Relaxed structures: Tl2Pd3Se4

In Tl2Pd3Se4, one Tl atom in 8 was replaced by Mg or In. All runs used one cell of 36 atoms, in which the atoms and the lattice relaxed.

Tl2Pd3Se4 (Fmmm), relaxed in PBEsol (GPAW):
{"group": "Fmmm", "cell": {"a": 6.122, "b": 11.298, "c": 11.965}, "sites": [["Pd", "4a", 0, 0, 0], ["Pd", "8e", 0.25, 0.25, 0], ["Se", "16m", 0, 0.1615, 0.1378], ["Tl", "8i", 0, 0, 0.3655]]}

Tl2Pd3Se4 (Fmmm), relaxed in optPBE-vdW (VASP):
{"group": "Fmmm", "cell": {"a": 6.336, "b": 11.461, "c": 12.64}, "sites": [["Pd", "4a", 0, 0, 0], ["Pd", "8e", 0.25, 0.25, 0], ["Se", "16m", 0, 0.1628, 0.1321], ["Tl", "8i", 0, 0, 0.362]]}

Mg substituting for Tl in Tl2Pd3Se4 (Fmmm), 1 in 8, relaxed in r2SCAN (VASP) (doubtful: two programs disagree under PBEsol):
{"group": "Imm2", "cell": {"a": 11.185, "b": 12.393, "c": 12.78}, "sites": [["Mg", "2a", 0, 0, 0.0442], ["Pd", "2a", 0, 0, 0.5014], ["Pd", "2b", 0, 0.5, 0.5084], ["Pd", "4d", 0, 0.2324, 0.005], ["Pd", "8e", 0.2408, 0.1188, 0.0073], ["Pd", "8e", 0.2453, 0.3716, 0.0012], ["Se", "4c", 0.1613, 0.5, 0.3766], ["Se", "4c", 0.1626, 0.5, 0.6395], ["Se", "4c", 0.1647, 0, 0.3732], ["Se", "4c", 0.1678, 0, 0.628], ["Se", "8e", 0.1605, 0.2485, 0.1359], ["Se", "8e", 0.1607, 0.2437, 0.8721], ["Tl", "2a", 0, 0, 0.8155], ["Tl", "2b", 0, 0.5, 0.1487], ["Tl", "2b", 0, 0.5, 0.8708], ["Tl", "4d", 0, 0.2426, 0.3617], ["Tl", "4d", 0, 0.2607, 0.6381]]}

Mg substituting for Tl in Tl2Pd3Se4 (Fmmm), 1 in 8, relaxed in PBEsol (GPAW) (doubtful: two programs disagree under PBEsol):
{"group": "Imm2", "cell": {"a": 11.25, "b": 12.054, "c": 12.013}, "sites": [["Mg", "2a", 0, 0, 0.0818], ["Pd", "2a", 0, 0, 0.4994], ["Pd", "2b", 0, 0.5, 0.5071], ["Pd", "4d", 0, 0.2286, 0.0032], ["Pd", "8e", 0.2438, 0.1209, 0.0064], ["Pd", "8e", 0.2447, 0.3726, 0.9976], ["Se", "4c", 0.16, 0.5, 0.3677], ["Se", "4c", 0.16, 0, 0.3606], ["Se", "4c", 0.1605, 0.5, 0.6465], ["Se", "4c", 0.1657, 0, 0.6335], ["Se", "8e", 0.1589, 0.2501, 0.1422], ["Se", "8e", 0.1594, 0.2431, 0.8613], ["Tl", "2a", 0, 0, 0.8366], ["Tl", "2b", 0, 0.5, 0.1422], ["Tl", "2b", 0, 0.5, 0.8742], ["Tl", "4d", 0, 0.2442, 0.3678], ["Tl", "4d", 0, 0.2575, 0.6351]]}

Mg substituting for Tl in Tl2Pd3Se4 (Fmmm), 1 in 8, relaxed in optPBE-vdW (VASP):
{"group": "Imm2", "cell": {"a": 11.32, "b": 12.514, "c": 12.849}, "sites": [["Mg", "2a", 0, 0, 0.0498], ["Pd", "2a", 0, 0, 0.5004], ["Pd", "2b", 0, 0.5, 0.5088], ["Pd", "4d", 0, 0.2302, 0.0052], ["Pd", "8e", 0.2407, 0.1189, 0.0078], ["Pd", "8e", 0.2447, 0.3715, 0.9999], ["Se", "4c", 0.1617, 0.5, 0.3757], ["Se", "4c", 0.1628, 0.5, 0.6414], ["Se", "4c", 0.1645, 0, 0.3703], ["Se", "4c", 0.1687, 0, 0.6278], ["Se", "8e", 0.1605, 0.2424, 0.87], ["Se", "8e", 0.1609, 0.2492, 0.1374], ["Tl", "2a", 0, 0, 0.8195], ["Tl", "2b", 0, 0.5, 0.1472], ["Tl", "2b", 0, 0.5, 0.8721], ["Tl", "4d", 0, 0.2429, 0.3629], ["Tl", "4d", 0, 0.2589, 0.6376]]}

In substituting for Tl in Tl2Pd3Se4 (Fmmm), 1 in 8, relaxed in r2SCAN (VASP):
{"group": "Imm2", "cell": {"a": 11.37, "b": 12.497, "c": 12.45}, "sites": [["In", "2a", 0, 0, 0.1394], ["Pd", "2a", 0, 0, 0.4983], ["Pd", "2b", 0, 0.5, 0.5], ["Pd", "4d", 0, 0.2501, 0.0001], ["Pd", "8e", 0.2496, 0.125, 0.4989], ["Pd", "8e", 0.2497, 0.1249, 0.0004], ["Se", "4c", 0.1616, 0.5, 0.632], ["Se", "4c", 0.1616, 0, 0.6305], ["Se", "4c", 0.1617, 0, 0.3662], ["Se", "4c", 0.1625, 0.5, 0.3685], ["Se", "8e", 0.1618, 0.2494, 0.8681], ["Se", "8e", 0.1623, 0.2508, 0.1316], ["Tl", "2a", 0, 0, 0.8676], ["Tl", "2b", 0, 0.5, 0.1392], ["Tl", "2b", 0, 0.5, 0.8625], ["Tl", "4d", 0, 0.2491, 0.6391], ["Tl", "4d", 0, 0.25, 0.3621]]}

In substituting for Tl in Tl2Pd3Se4 (Fmmm), 1 in 8, relaxed in PBEsol (GPAW):
{"group": "Imm2", "cell": {"a": 11.324, "b": 12.214, "c": 11.903}, "sites": [["In", "2a", 0, 0, 0.1342], ["Pd", "2a", 0, 0, 0.498], ["Pd", "2b", 0, 0.5, 0.5003], ["Pd", "4d", 0, 0.2498, 0.0005], ["Pd", "8e", 0.2493, 0.1247, 0.001], ["Pd", "8e", 0.2495, 0.125, 0.4986], ["Se", "4c", 0.1607, 0, 0.359], ["Se", "4c", 0.1607, 0.5, 0.6391], ["Se", "4c", 0.1608, 0, 0.6369], ["Se", "4c", 0.1618, 0.5, 0.3623], ["Se", "8e", 0.1608, 0.2489, 0.8616], ["Se", "8e", 0.1616, 0.2512, 0.1385], ["Tl", "2a", 0, 0, 0.8696], ["Tl", "2b", 0, 0.5, 0.1358], ["Tl", "2b", 0, 0.5, 0.867], ["Tl", "4d", 0, 0.2495, 0.3657], ["Tl", "4d", 0, 0.2496, 0.6347]]}

In substituting for Tl in Tl2Pd3Se4 (Fmmm), 1 in 8, relaxed in optPBE-vdW (VASP):
{"group": "Imm2", "cell": {"a": 11.485, "b": 12.652, "c": 12.581}, "sites": [["In", "2a", 0, 0, 0.1364], ["Pd", "2a", 0, 0, 0.4985], ["Pd", "2b", 0, 0.5, 0.5003], ["Pd", "4d", 0, 0.25, 0.0003], ["Pd", "8e", 0.2496, 0.1248, 0.0007], ["Pd", "8e", 0.2497, 0.125, 0.4991], ["Se", "4c", 0.1621, 0.5, 0.6331], ["Se", "4c", 0.1622, 0, 0.6315], ["Se", "4c", 0.1623, 0, 0.3657], ["Se", "4c", 0.163, 0.5, 0.368], ["Se", "8e", 0.1623, 0.2493, 0.8675], ["Se", "8e", 0.1628, 0.2508, 0.1327], ["Tl", "2a", 0, 0, 0.865], ["Tl", "2b", 0, 0.5, 0.139], ["Tl", "2b", 0, 0.5, 0.8633], ["Tl", "4d", 0, 0.2494, 0.3623], ["Tl", "4d", 0, 0.2498, 0.6381]]}
